Relaxed structures from a DFT study of these cases:
- an O vacancy with added NH near the interface of amorphous SiO2 on amorphous InGaZnO4
- an O vacancy near the interface of amorphous SiO2 on amorphous InGaZnO4

They can include metastable forms and reference structures, such as a clean host or a free molecule. Learned potentials proposed many of the starting structures, and made any amorphous part.

A periodic cell (Ga20HIn20NO149Si35Zn20, charge +2), relaxed in r2SCAN:
246
Lattice="11 0 0 0 11 0 0 0 26.3236" pbc="T T T"
O 6.751 4.554 0.037
Si 9.287 10.138 0.094
O 7.617 10.064 0.182
O 6.594 1.908 0.342
O 4.468 10.371 0.4
Zn 0.509 5.77 0.485
O 9.768 0.627 0.582
Zn 8.604 2.209 0.618
O 4.487 3.758 0.616
O 1.587 7.458 0.596
Ga 6.159 0.169 0.677
O 1.847 2.448 0.67
O 1.758 10.387 0.776
In 5.337 5.825 0.989
O 9.632 6.039 1.069
O 6.75 7.42 1.111
O 10.016 9.09 1.112
In 0.641 0.967 1.593
Zn 2.845 3.658 1.948
In 8.721 7.602 1.944
Ga 0.91 8.777 1.889
O 8.996 3.385 2.08
O 1.08 4.814 2.176
O 6.057 10.96 2.473
Zn 4.506 9.617 2.551
Ga 10.586 3.846 2.84
O 4.318 5.638 2.759
O 2.625 8.724 2.822
O 6.075 3.128 3.108
O 0.363 2.213 3.221
O 10.903 7.638 3.171
O 0.533 10.425 3.178
O 3.32 2.705 3.542
Zn 7.904 2.8 3.559
O 8.198 8.719 3.606
Zn 3.559 7.205 3.717
Zn 7.529 10.528 3.731
Ga 5.531 4.718 3.834
Zn 0.808 6.026 3.811
In 5.114 1.481 3.918
O 7.069 5.775 3.998
O 3.804 10.842 3.965
O 8.628 1.079 4.107
O 5.086 8.389 4.142
Ga 2.133 10.146 4.119
O 10.263 4.785 4.465
Zn 6.765 7.626 4.586
In 10.629 0.864 4.696
In 9.893 8.28 4.912
O 2.34 6.323 4.95
O 6.354 0.187 5.2
Ga 2.64 2.306 5.183
O 1.664 0.747 5.42
Zn 4.905 9.859 5.438
O 4.814 4.763 5.525
O 7.285 3.271 5.613
O 1.982 9.156 5.643
In 8.192 5.223 5.696
O 9.86 10.116 5.896
O 4.357 2.031 5.971
O 8.26 7.398 5.994
O 1.913 3.684 6.246
Zn 10.907 3.924 6.183
Ga 3.159 5.12 6.245
In 7.948 1.325 6.328
O 10.107 2.15 6.253
O 0.015 7.142 6.308
Ga 1.787 7.599 6.557
Ga 5.605 3.513 6.743
N 8.742 10.333 6.91
O 6.043 7.956 7.111
O 4.255 10.166 7.234
O 9.509 4.934 7.327
In 2.051 10.546 7.274
O 2.941 6.47 7.442
H 5.323 8.548 7.41
Ga 7.764 8.701 7.496
Ga 4.633 0.919 7.65
O 6.231 1.825 7.687
O 6.738 4.945 7.651
Ga 10.194 6.644 7.898
O 4.091 3.991 7.952
Zn 10.5 1.85 8.177
O 2.912 1.291 8.251
O 1.628 8.673 8.292
O 0.485 0.225 8.441
O 8.578 2.185 8.47
Ga 2.509 3.072 8.454
Zn 9.93 10.156 8.45
Ga 8.058 3.994 8.64
Zn 5.837 6.512 8.55
O 9.189 8.021 8.606
O 0.694 3.307 8.741
O 0.52 6.112 9.036
O 7.07 9.456 9.212
Ga 6.91 1.446 9.522
In 2.466 6.992 9.461
O 4.505 7.663 9.474
O 5.151 0.625 9.698
O 6.714 3.339 9.938
Zn 4.9 4.004 9.877
Ga 10.918 4.549 9.855
O 9.067 4.868 9.951
In 5.047 9.554 10.006
Zn 1.131 9.587 10.055
O 3.194 3.032 10.279
O 6.537 6.374 10.508
O 10.238 10.19 10.454
O 3.719 5.544 10.604
In 8.498 8.942 10.671
O 3 10.048 10.764
In 3.187 1.081 10.872
O 7.856 0.799 10.984
O 1.523 7.976 11.178
O 9.934 2.606 11.313
Ga 8.086 5.766 11.287
O 0.764 4.882 11.437
Ga 10.493 0.831 11.486
Ga 4.95 6.678 11.454
Zn 2.638 4.263 11.657
O 9.196 7.169 11.672
O 1.264 1.28 11.806
In 7.872 2.766 11.856
O 4.871 8.486 12.047
O 5.769 2.517 12.318
In 0.352 6.79 12.447
O 7.58 9.238 12.528
Zn 10.897 3.691 12.716
O 7.618 4.676 12.659
In 2.796 8.953 12.786
Zn 7.941 0.146 12.991
O 3.678 1.05 12.96
O 9.96 10.896 13.044
O 4.7 5.778 13.164
O 6.022 0.06 13.48
Si 5.187 1.48 13.466
O 2.576 4.255 13.533
O 2.313 6.942 13.478
O 10.327 5.387 13.623
Zn 8.611 7.88 13.587
O 10.515 8.331 13.645
Ga 5.855 9.171 13.559
O 1.377 10.205 13.828
In 1.8 1.405 13.921
O 8.297 1.949 13.855
In 5.982 4.149 13.996
Si 3.223 5.677 13.982
Si 10.791 9.871 14.025
O 10.921 2.443 14.143
O 6.804 7.872 14.53
O 4.149 9.227 14.517
O 5.247 2.389 14.777
Si 9.466 2.407 14.898
Si 9.805 5.335 15.155
O 9.087 3.912 15.391
O 8.738 6.569 15.375
O 6.394 5.339 15.54
O 10.163 10.043 15.505
O 3.514 5.754 15.564
Si 7.102 6.734 15.685
O 2.304 1.88 15.783
O 0.074 5.524 16.115
Si 4.129 9.666 16.114
O 9.622 1.49 16.206
O 5.396 10.648 16.285
O 2.782 10.424 16.568
Si 9.444 10.946 16.643
O 7.866 10.666 16.731
O 4.437 3.749 17.015
Si 2.55 0.977 17.07
Si 3.649 5.143 17.063
O 4.371 8.412 17.084
O 6.786 7.33 17.151
Si 6.472 0.199 17.355
O 6.346 1.811 17.476
Si 0.593 5.415 17.631
O 2.145 4.963 17.659
Si 4.973 2.557 17.944
Si 5.365 7.462 17.937
O 3.822 1.424 17.979
O 1.295 1.071 18.074
O 4.533 6.087 18.05
O 10.117 10.638 18.069
O 0.449 6.9 18.274
O 10.646 4.391 18.457
O 6.271 10.591 18.849
Si 0.024 0.659 18.941
O 10.087 1.935 19.27
O 5.261 3.164 19.427
O 5.755 8.073 19.394
Si 10.35 3.447 19.735
Si 0.966 7.322 19.732
O 2.458 7.962 19.651
Si 5.718 9.598 19.983
O 4.158 9.855 20.349
O 0.502 10.986 20.318
O 10.997 8.404 20.449
O 3.079 4.268 20.457
O 9.061 3.965 20.594
O 0.647 3.429 20.708
Si 4.636 3.928 20.682
O 1.034 5.999 20.654
Si 3.19 8.693 20.903
O 5.367 5.354 20.989
Si 1.659 4.598 21.127
Si 0.535 9.702 21.27
O 6.501 9.775 21.39
O 3.962 7.569 21.788
O 2.037 9.387 21.801
O 4.781 3.017 22.017
Si 8.703 3.971 22.164
Si 4.98 6.383 22.171
O 7.373 3.123 22.515
O 10.65 9.993 22.572
O 1.816 4.718 22.733
O 8.506 5.492 22.724
O 6.359 7.053 22.673
O 5.914 0.899 22.938
O 8.81 8.144 22.884
Si 6.582 10.432 22.877
Si 5.952 2.5 22.992
O 9.995 3.418 22.973
Si 7.866 6.882 23.197
O 8.166 10.688 23.152
O 4.301 5.513 23.395
Si 9.333 9.608 23.367
Si 2.84 5.022 23.922
O 5.939 9.539 24.066
O 5.614 2.979 24.517
Si 10.425 3.406 24.523
O 0.582 2.285 24.73
O 2.844 3.641 24.801
O 2.316 6.287 24.825
O 7.727 6.84 24.838
O 9.711 9.651 24.948
O 2.784 9.068 25.143
O 2.832 0.875 25.164
O 10.797 4.869 25.174
O 9.009 3.129 25.321
Si 2.076 2.331 25.376
In 6.308 8.313 25.599
In 8.658 5.204 25.818
Si 2.758 7.548 25.751
Si 2.966 10.461 25.98
Si 5.782 3.247 26.093
O 4.335 7.292 26.179

A periodic cell (Ga20HIn20NO149Si35Zn20, charge +2), relaxed in r2SCAN:
246
Lattice="11 0 0 0 11 0 0 0 26.3236" pbc="T T T"
O 6.796 4.61 0.022
O 4.831 10.382 0.078
O 7.702 10.098 0.155
Si 9.363 10.092 0.16
O 6.767 1.958 0.411
O 1.445 7.501 0.51
O 9.941 0.56 0.621
Zn 8.825 2.186 0.593
O 4.582 3.681 0.604
Zn 0.401 5.753 0.561
O 1.904 2.511 0.672
Ga 6.348 0.226 0.767
In 5.324 5.85 0.925
O 9.466 6.071 0.918
O 2.225 10.508 0.894
O 9.941 9.02 1.243
O 6.447 7.712 1.338
In 0.882 0.855 1.604
Zn 2.949 3.678 1.948
In 8.559 7.504 1.996
Ga 0.758 8.53 2.034
O 9.105 3.257 2.156
O 1.061 4.776 2.211
O 6.372 10.903 2.568
O 4.319 5.373 2.675
Zn 5.386 9.143 2.819
Ga 10.728 3.637 2.888
O 2.38 8.256 2.954
O 0.703 10.232 3.126
O 6.106 2.858 3.175
O 10.682 7.378 3.157
O 0.473 2.009 3.271
O 3.315 2.542 3.488
Zn 7.937 2.479 3.455
Zn 3.584 6.936 3.645
O 4.04 10.439 3.605
In 5.006 1.222 3.787
Ga 5.588 4.519 3.764
O 8.06 8.501 3.751
O 7.113 5.576 3.9
Zn 0.77 5.936 3.935
Ga 2.376 9.831 3.996
Zn 7.695 10.358 4.034
O 8.73 0.936 4.26
O 5.138 7.933 4.301
O 10.421 4.474 4.562
In 10.8 0.613 4.727
In 9.852 8.236 4.898
O 2.408 6.098 4.966
Zn 6.816 7.264 5.013
Ga 2.717 2.188 5.168
O 1.907 0.536 5.331
In 8.466 4.874 5.378
O 4.861 4.589 5.462
O 6.324 10.484 5.543
O 7.372 3.095 5.648
O 2.68 8.978 5.676
O 4.472 1.816 5.866
Zn 4.848 9.113 5.908
O 10.606 9.858 5.869
O 8.584 6.88 5.962
O 0.139 7.01 6.109
O 2.003 3.506 6.302
Ga 3.248 4.987 6.287
N 7.64 10.291 6.325
O 10.312 1.866 6.395
Zn 0.005 3.688 6.392
Ga 1.878 7.477 6.418
In 8.206 1.337 6.502
Ga 5.717 3.433 6.71
O 6.158 7.802 6.982
In 2.148 10.494 7.205
O 9.492 4.703 7.317
O 2.884 6.334 7.48
Ga 9.928 6.597 7.506
Ga 4.654 0.891 7.608
O 4.292 10.095 7.591
O 6.245 1.781 7.731
O 6.682 4.828 7.686
Ga 7.473 8.942 7.65
Zn 10.566 9.451 7.784
O 4.113 3.918 7.875
O 1.493 8.62 8.103
O 2.908 1.285 8.185
H 4.171 8.215 8.216
O 9.156 8.233 8.227
Zn 10.545 1.651 8.417
Ga 2.487 3.051 8.39
Zn 5.895 6.515 8.419
O 0.503 0.005 8.474
O 8.622 2.132 8.552
Ga 8.057 3.963 8.608
O 0.651 3.306 8.733
O 0.243 6.225 8.832
O 4.302 7.833 9.099
In 2.191 6.978 9.403
O 6.95 9.421 9.402
Ga 6.838 1.459 9.588
Ga 10.797 4.67 9.702
O 5.089 0.719 9.833
Zn 4.905 4.097 9.754
O 8.949 4.937 9.934
O 6.698 3.332 9.958
In 4.909 9.642 9.993
Zn 1.065 9.813 10.091
O 3.189 3.139 10.218
O 6.316 6.346 10.417
O 3.604 5.736 10.544
O 10.322 10.415 10.718
In 8.481 9.496 10.812
O 2.93 10.165 10.827
In 3.198 1.214 10.943
O 7.801 0.786 11.041
O 1.422 8.089 11.08
Ga 7.973 5.948 11.188
O 0.661 5.066 11.285
O 9.872 2.716 11.369
Zn 2.516 4.381 11.529
Ga 4.875 6.622 11.579
O 9.043 7.391 11.579
Ga 10.511 1.001 11.688
In 7.832 2.891 11.836
O 1.273 1.546 11.871
O 4.807 8.477 11.972
In 0.194 6.957 12.338
O 5.76 2.594 12.376
O 7.522 4.846 12.581
Zn 10.901 3.874 12.672
O 7.549 9.425 12.677
In 2.706 9.014 12.771
O 3.63 1.163 13.014
Zn 7.878 0.322 13.234
O 4.577 5.705 13.181
O 9.896 0.117 13.262
O 2.367 4.279 13.429
O 2.229 6.97 13.393
O 5.942 0.151 13.543
Si 5.133 1.575 13.517
Ga 5.787 9.248 13.526
O 10.283 5.55 13.599
Zn 8.535 7.955 13.553
O 10.44 8.485 13.617
O 1.339 10.331 13.784
O 8.211 2.174 13.898
Si 3.064 5.666 13.946
In 1.786 1.632 13.975
In 6.004 4.195 14.016
O 10.873 2.632 14.12
Si 10.771 9.995 14.091
O 6.641 7.823 14.406
O 4.074 9.29 14.465
O 5.151 2.492 14.819
Si 9.443 2.576 14.906
Si 9.773 5.501 15.141
O 8.665 6.709 15.33
O 9.077 4.076 15.42
O 3.372 5.704 15.522
O 6.369 5.367 15.576
Si 7.015 6.8 15.635
O 10.267 10.118 15.625
O 2.142 2.01 15.892
O 0.025 5.711 16.117
Si 4.047 9.741 16.069
O 9.621 1.606 16.173
O 5.349 10.672 16.241
O 2.715 10.533 16.503
O 7.842 10.777 16.547
Si 9.427 0.069 16.64
O 4.243 8.482 17.039
Si 2.456 1.042 17.12
O 4.37 3.788 17.061
Si 3.561 5.165 17.05
O 6.676 7.46 17.064
Si 6.459 0.243 17.263
O 6.288 1.845 17.412
Si 0.545 5.556 17.636
O 2.062 4.991 17.66
Si 4.932 2.576 17.95
Si 5.265 7.546 17.878
O 3.767 1.454 17.993
O 4.447 6.162 17.977
O 9.936 10.83 18.142
O 1.233 1.05 18.172
O 0.533 7.053 18.257
O 10.536 4.61 18.484
O 6.356 10.603 18.747
Si 10.9 0.796 19.022
O 10.028 2.139 19.29
O 5.701 8.134 19.331
O 5.296 3.137 19.433
O 2.558 8.158 19.602
Si 1.1 7.449 19.705
Si 10.285 3.653 19.766
Si 5.815 9.656 19.928
O 0.285 0.111 20.425
O 3.075 4.106 20.435
O 4.295 9.999 20.384
O 0.101 8.477 20.453
O 1.267 6.106 20.582
O 0.601 3.591 20.691
Si 4.649 3.9 20.683
O 9.057 4.219 20.704
O 5.253 5.393 20.905
Si 3.275 8.858 20.885
Si 1.721 4.654 21.094
Si 0.557 9.791 21.297
O 6.698 9.821 21.272
O 2.112 9.601 21.728
O 3.995 7.683 21.76
O 4.875 3.046 22.043
Si 4.977 6.447 22.096
Si 8.746 4.042 22.281
O 7.46 3.111 22.523
O 6.438 7.019 22.461
O 1.876 4.774 22.697
O 10.743 9.9 22.668
Si 6.696 10.406 22.802
O 6.029 0.878 22.881
Si 6.042 2.476 22.995
O 10.085 3.474 22.981
O 8.868 8.079 23.002
O 8.461 5.452 23.143
O 8.263 10.638 23.197
Si 7.772 6.95 23.319
O 4.338 5.612 23.366
Si 9.415 9.549 23.458
Si 2.869 5.132 23.901
O 6.006 9.407 23.852
O 5.74 2.923 24.535
Si 10.537 3.425 24.531
O 0.714 2.326 24.702
O 2.302 6.427 24.716
O 2.904 3.777 24.823
O 7.452 6.98 24.931
O 9.822 9.584 25.03
O 2.855 9.157 25.147
O 3.016 0.992 25.155
O 10.864 4.895 25.177
O 9.11 3.119 25.302
Si 2.197 2.414 25.387
In 8.646 5.246 25.576
Si 2.679 7.633 25.734
In 6.076 8.541 25.667
Si 3.212 10.556 25.947
Si 5.9 3.235 26.106
O 4.236 7.307 26.218

A periodic cell (Ga20HIn20NO149Si35Zn20, charge +1, net moment 1 μB), relaxed in r2SCAN:
246
Lattice="11 0 0 0 11 0 0 0 26.3236" pbc="T T T"
O 6.878 4.555 0.005
Si 9.321 10.103 0.109
O 4.737 10.301 0.097
O 7.627 9.979 0.185
O 6.72 1.905 0.423
O 9.764 0.573 0.461
O 1.559 7.486 0.524
Zn 8.843 2.172 0.603
O 4.641 3.765 0.582
Zn 0.451 5.803 0.561
Ga 6.282 0.166 0.737
O 2.16 2.507 0.735
O 2.079 10.416 0.837
In 5.404 5.814 0.921
O 9.546 6.058 0.975
O 6.612 7.507 1.162
O 10.01 9.064 1.183
In 8.61 7.601 1.86
Ga 0.945 8.757 1.882
Zn 3.031 3.881 1.964
In 1.923 1.018 2.208
O 9.088 3.275 2.17
O 1.101 4.751 2.167
O 6.078 10.804 2.51
O 4.332 5.425 2.695
Zn 4.664 9.387 2.708
Ga 10.738 3.626 2.847
O 2.765 8.472 2.836
O 0.014 7.51 3.079
O 6.022 2.863 3.185
O 0.75 10.239 3.198
O 0.486 2.032 3.345
O 3.537 10.953 3.337
Zn 7.885 2.527 3.436
O 3.164 2.555 3.448
O 8.161 8.554 3.652
Ga 5.589 4.537 3.793
Zn 0.875 5.94 3.829
Zn 3.721 7.011 3.752
Zn 7.465 10.321 3.841
O 7.044 5.661 3.914
In 5.064 1.223 4.034
O 8.589 0.881 4.195
Ga 2.301 9.841 4.15
O 5.172 8.249 4.305
O 10.438 4.578 4.474
In 10.667 0.616 4.668
In 9.969 8.221 4.737
O 2.446 6.174 4.949
Zn 6.876 7.429 4.894
Ga 2.555 2.215 5.166
In 8.48 4.955 5.321
O 6.255 10.923 5.299
O 1.734 0.566 5.447
O 4.806 4.605 5.468
O 7.358 3.206 5.577
O 2.685 9.058 5.733
O 8.643 6.956 5.847
O 10.189 9.929 5.817
O 4.22 1.822 5.919
Zn 5.129 9.359 5.994
O 0.199 7.147 6.115
In 7.985 1.252 6.302
O 10.162 1.927 6.273
O 1.916 3.583 6.278
Zn 10.936 3.712 6.283
Ga 3.197 4.999 6.316
Ga 1.947 7.528 6.439
Ga 5.744 3.634 6.763
O 6.318 8.034 6.993
O 9.516 4.789 7.276
In 2.177 10.571 7.302
O 3.003 6.427 7.455
Ga 9.97 6.643 7.456
O 6.17 1.984 7.572
O 4.331 10.2 7.595
Ga 4.616 1.03 7.666
O 6.669 4.988 7.725
Zn 10.567 9.47 7.66
O 4.069 3.99 7.928
N 7.88 10.849 7.948
Ga 7.562 8.967 7.987
O 1.504 8.697 8.129
Zn 10.52 1.726 8.261
O 9.252 8.192 8.275
O 0.415 0.04 8.449
O 2.89 1.323 8.363
Zn 5.718 6.679 8.385
H 8.815 10.898 8.362
O 8.672 2.298 8.479
Ga 2.508 3.116 8.526
Ga 8.032 4.034 8.617
O 0.673 3.313 8.8
O 0.327 6.248 8.776
Ga 7.076 1.301 9.203
In 2.247 7.055 9.386
O 4.364 7.651 9.473
Ga 10.792 4.741 9.63
O 5.254 0.658 9.722
O 6.901 8.857 9.748
In 4.863 9.598 9.814
O 6.756 3.171 9.9
Zn 5.026 4.081 9.873
O 8.952 4.965 9.938
Zn 0.99 9.784 10.066
O 3.292 3.123 10.317
O 6.141 5.903 10.469
O 3.275 5.711 10.648
O 2.902 10.157 10.73
O 10.263 10.366 10.783
O 7.742 0.612 10.912
In 3.22 1.17 10.936
In 8.474 9.337 11.007
O 1.346 8.094 11.115
Ga 7.856 5.808 11.225
O 0.482 4.96 11.336
Ga 4.685 6.711 11.333
O 9.687 2.458 11.413
Zn 2.341 4.291 11.543
O 8.898 7.261 11.693
Ga 10.574 0.889 11.831
In 7.662 2.666 11.809
O 1.273 1.605 11.89
O 4.757 8.482 12.046
O 5.657 2.487 12.334
In 0.193 6.883 12.385
Zn 10.482 3.838 12.579
O 7.585 4.631 12.616
In 2.702 8.961 12.747
O 7.591 9.429 12.898
O 3.572 1.081 13.043
O 4.534 5.687 13.087
O 9.909 0.035 13.381
O 2.176 6.876 13.41
Si 5.077 1.503 13.527
O 2.402 4.171 13.476
Ga 5.75 9.16 13.55
O 5.911 0.104 13.598
O 10.208 5.498 13.645
Zn 8.505 7.83 13.646
Zn 7.893 0.18 13.745
O 10.394 8.386 13.657
O 1.346 10.18 13.748
In 5.915 4.2 13.927
Si 3.086 5.614 13.916
In 1.871 2.027 13.952
O 8.173 2.08 13.996
O 10.807 2.661 14.073
Si 10.815 9.879 14.134
O 6.591 7.694 14.418
O 4.062 9.203 14.511
O 5.078 2.493 14.778
Si 9.434 2.526 14.947
Si 9.742 5.432 15.196
O 8.625 6.625 15.415
O 9.073 4.003 15.518
O 3.401 5.645 15.499
O 6.347 5.247 15.574
Si 6.964 6.691 15.654
O 10.322 9.998 15.686
O 2.08 2.012 15.93
O 0.017 5.675 16.134
Si 4.035 9.69 16.082
O 9.719 1.525 16.175
O 5.362 10.598 16.248
O 2.717 10.515 16.485
O 7.869 10.767 16.453
Si 9.477 10.994 16.641
Si 3.564 5.11 17.03
Si 2.44 1.007 17.11
O 4.378 3.738 17.061
O 6.628 7.377 17.069
O 4.211 8.464 17.103
Si 6.483 0.183 17.236
O 6.289 1.781 17.392
O 2.064 4.93 17.634
Si 0.554 5.503 17.642
Si 4.937 2.522 17.938
Si 5.233 7.495 17.896
O 3.757 1.414 17.983
O 4.416 6.111 17.983
O 1.228 0.949 18.178
O 9.9 10.758 18.169
O 0.546 6.993 18.281
O 10.557 4.544 18.488
O 6.429 10.52 18.712
Si 10.897 0.714 19.032
O 10.044 2.068 19.282
O 5.71 8.072 19.341
O 5.325 3.079 19.417
O 2.578 8.098 19.609
Si 1.127 7.38 19.726
Si 10.316 3.576 19.763
Si 5.838 9.605 19.903
O 4.312 9.963 20.331
O 0.275 0.036 20.438
O 3.103 4.021 20.428
O 0.137 8.402 20.493
O 1.306 6.027 20.582
O 0.637 3.509 20.681
Si 4.683 3.851 20.666
O 9.095 4.121 20.704
O 5.254 5.36 20.864
Si 3.306 8.822 20.871
Si 1.754 4.572 21.094
Si 0.585 9.731 21.322
O 6.701 9.783 21.251
O 2.152 9.575 21.717
O 4.033 7.658 21.754
O 4.938 3.017 22.03
Si 5.002 6.404 22.073
Si 8.807 3.968 22.288
O 6.466 6.96 22.432
O 7.519 3.04 22.544
O 1.911 4.699 22.693
O 10.794 9.842 22.704
Si 6.721 10.37 22.78
O 6.045 0.838 22.872
O 8.885 8.044 22.867
Si 6.085 2.436 23
O 10.146 3.418 23.007
O 8.529 5.409 23.051
O 8.298 10.607 23.116
Si 7.837 6.886 23.238
O 4.363 5.559 23.334
Si 9.415 9.489 23.417
O 6.044 9.375 23.84
Si 2.913 5.049 23.894
O 5.76 2.887 24.529
Si 10.561 3.43 24.576
O 2.348 6.335 24.726
O 0.728 2.343 24.831
O 2.963 3.689 24.796
O 7.557 6.931 24.849
O 9.702 9.449 25
O 2.827 9.084 25.087
O 2.975 0.91 25.151
O 10.899 4.922 25.172
O 9.123 3.167 25.324
Si 2.237 2.364 25.437
In 8.702 5.267 25.621
In 6.166 8.466 25.633
Si 2.749 7.566 25.702
Si 3.139 10.465 25.917
Si 5.943 3.219 26.099
O 4.304 7.273 26.173

A periodic cell (Ga20HIn20NO149Si35Zn20, charge +3, net moment 1 μB), relaxed in r2SCAN:
246
Lattice="11 0 0 0 11 0 0 0 26.3236" pbc="T T T"
O 6.734 4.5 0.054
Si 9.267 10.08 0.085
O 7.601 10.004 0.193
O 6.563 1.847 0.315
Zn 0.505 5.755 0.405
O 4.404 10.343 0.419
O 9.751 0.574 0.546
Zn 8.577 2.117 0.478
Ga 6.123 0.103 0.642
O 1.799 2.402 0.631
O 4.46 3.707 0.592
O 1.579 7.433 0.607
O 1.708 10.347 0.764
In 5.307 5.775 0.96
O 9.637 5.995 1.087
O 6.713 7.371 1.075
O 9.993 9.048 1.12
In 0.599 0.942 1.572
O 8.975 3.348 1.919
Zn 2.823 3.601 1.887
In 8.665 7.565 1.892
Ga 0.88 8.762 1.868
O 1.061 4.766 2.094
Zn 4.447 9.618 2.519
O 6.017 10.942 2.451
Ga 10.528 3.839 2.734
O 4.285 5.594 2.726
O 2.581 8.715 2.834
O 6.036 3.104 3.092
O 0.304 2.22 3.179
O 10.908 7.615 3.161
O 0.482 10.423 3.176
Zn 7.862 2.707 3.339
O 3.296 2.688 3.509
Zn 3.563 7.177 3.626
O 8.156 8.678 3.572
Zn 0.811 5.972 3.661
Zn 7.486 10.498 3.688
Ga 5.481 4.688 3.832
In 5.064 1.462 3.903
O 7.014 5.759 3.945
O 8.582 1.067 4.036
O 3.77 10.818 3.962
O 5.051 8.372 4.129
Ga 2.085 10.155 4.113
O 10.188 4.795 4.363
Zn 6.722 7.6 4.572
In 10.59 0.88 4.667
O 2.326 6.251 4.851
In 9.827 8.164 4.859
Ga 2.585 2.317 5.142
O 6.323 0.19 5.18
O 1.628 0.749 5.367
Zn 4.885 9.842 5.414
O 4.755 4.764 5.522
O 7.168 3.304 5.618
In 8.176 5.178 5.593
O 1.862 9.159 5.648
O 9.587 10.069 5.788
O 4.281 2.031 5.98
O 8.209 7.338 5.98
Zn 10.854 3.917 6.06
O 9.974 2.199 6.153
O 1.814 3.696 6.161
Ga 1.788 7.465 6.223
In 7.87 1.406 6.267
Ga 3.123 5.054 6.323
O 10.991 7.123 6.287
N 8.554 10.292 6.639
Ga 5.546 3.519 6.741
O 6.043 8.007 7.142
O 4.195 10.171 7.185
O 9.449 4.888 7.264
In 2.024 10.541 7.269
O 2.87 6.553 7.366
H 5.329 8.6 7.452
Ga 4.568 0.909 7.641
Ga 7.776 8.676 7.55
O 6.149 1.831 7.698
O 6.62 4.935 7.711
O 0.131 0.12 7.818
O 3.933 4.01 7.922
Ga 10.207 6.516 7.863
Zn 10.388 1.803 8.091
O 2.852 1.227 8.335
O 8.505 2.2 8.432
O 9.311 8.03 8.49
O 1.492 8.848 8.545
Zn 10.556 9.491 8.465
Ga 2.456 3.006 8.568
Ga 7.998 4.016 8.629
Zn 5.786 6.554 8.565
O 0.636 3.172 8.812
O 0.533 6.002 9.002
O 7.145 9.41 9.266
In 2.421 7.032 9.409
O 4.447 7.737 9.421
Ga 6.911 1.44 9.512
O 5.179 0.579 9.734
Zn 4.919 4.084 9.847
Ga 10.874 4.458 9.906
O 9.039 4.93 9.901
O 6.701 3.316 9.954
In 5.114 9.52 10.121
O 3.269 3.04 10.311
Zn 1.333 9.648 10.401
O 6.466 6.322 10.495
O 10.489 10.339 10.463
O 3.704 5.585 10.581
In 8.59 9.373 10.785
O 7.918 0.756 10.956
In 3.368 1.13 11.032
O 3.131 10.092 11.021
Ga 8.098 5.897 11.242
O 9.983 2.705 11.308
O 1.649 7.931 11.256
O 0.759 4.921 11.441
Ga 10.633 0.962 11.526
Ga 4.941 6.639 11.52
Zn 2.635 4.304 11.645
O 9.185 7.328 11.612
In 7.908 2.805 11.823
O 1.385 1.422 11.865
O 4.965 8.443 12.116
O 5.849 2.488 12.35
In 0.363 6.831 12.451
O 7.662 4.742 12.597
O 7.652 9.367 12.629
Zn 10.963 3.777 12.793
In 2.87 8.913 12.947
O 10.027 10.982 13.03
O 3.757 1.123 13.108
Zn 8.004 0.245 13.164
O 4.684 5.705 13.181
O 2.523 4.223 13.534
O 6.082 0.099 13.609
Si 5.279 1.533 13.57
O 10.315 5.473 13.638
O 2.324 6.911 13.563
Zn 8.664 7.919 13.577
O 10.563 8.407 13.614
Ga 5.926 9.208 13.627
O 1.432 10.27 13.843
O 8.351 2.056 13.861
In 1.874 1.514 14.003
In 6.113 4.215 14.019
Si 3.215 5.617 14.025
Si 10.845 9.942 14.019
O 10.962 2.498 14.177
O 6.882 7.884 14.535
O 4.224 9.229 14.59
O 5.383 2.484 14.842
Si 9.51 2.481 14.938
Si 9.859 5.409 15.196
O 9.136 3.984 15.427
O 8.815 6.644 15.464
O 10.176 10.101 15.479
O 6.473 5.392 15.579
O 3.559 5.684 15.588
Si 7.173 6.79 15.737
O 2.348 1.951 15.878
O 0.174 5.555 16.096
O 9.638 1.532 16.221
Si 4.169 9.69 16.188
O 5.444 10.655 16.359
O 2.821 10.471 16.585
Si 9.485 10.981 16.654
O 7.912 10.684 16.763
Si 2.603 1.011 17.14
O 4.492 3.736 17.07
Si 3.696 5.12 17.105
O 6.803 7.406 17.177
O 4.366 8.432 17.158
Si 6.529 0.201 17.425
O 6.409 1.811 17.554
Si 0.646 5.436 17.634
O 2.19 4.961 17.696
O 3.889 1.42 18.045
Si 5.036 2.559 18.013
Si 5.385 7.477 17.979
O 4.583 6.086 18.066
O 10.193 10.651 18.053
O 1.362 1.087 18.155
O 0.501 6.924 18.268
O 10.657 4.421 18.417
O 6.339 10.572 18.909
Si 0.051 0.682 18.963
O 10.093 1.958 19.221
O 5.774 8.061 19.445
O 5.31 3.195 19.482
Si 10.351 3.47 19.689
Si 0.993 7.344 19.737
O 2.49 7.975 19.678
Si 5.75 9.586 20.033
O 0.462 0.027 20.367
O 0.019 8.43 20.437
O 4.19 9.867 20.38
O 9.048 3.975 20.532
O 3.089 4.297 20.46
O 0.648 3.448 20.661
Si 4.641 3.957 20.715
O 1.039 6.019 20.657
Si 3.203 8.719 20.933
O 5.368 5.382 21.044
Si 1.655 4.608 21.112
Si 0.534 9.72 21.284
O 6.521 9.733 21.448
O 3.956 7.597 21.842
O 2.043 9.427 21.808
O 4.75 3.03 22.04
Si 8.682 3.971 22.099
Si 4.955 6.398 22.228
O 7.359 3.115 22.46
O 8.467 5.492 22.643
O 10.644 9.966 22.593
O 1.785 4.698 22.725
O 6.315 7.056 22.802
O 5.912 0.898 22.911
O 9.983 3.428 22.902
O 8.775 8.135 22.869
Si 6.583 10.435 22.913
Si 5.948 2.498 22.971
Si 7.864 6.856 23.204
O 8.166 10.682 23.204
O 4.255 5.511 23.427
Si 9.322 9.581 23.373
Si 2.8 4.985 23.924
O 5.915 9.596 24.134
O 5.625 2.97 24.499
Si 10.393 3.377 24.454
O 0.544 2.251 24.674
O 2.814 3.592 24.782
O 2.257 6.229 24.856
O 7.787 6.79 24.851
O 9.701 9.568 24.955
O 2.783 0.824 25.138
O 10.755 4.824 25.149
O 2.751 9.025 25.131
O 8.963 3.086 25.221
Si 2.031 2.282 25.336
In 6.301 8.235 25.541
Si 2.734 7.51 25.744
In 8.648 5.129 25.851
Si 2.919 10.42 25.966
Si 5.763 3.2 26.078
O 4.315 7.247 26.149
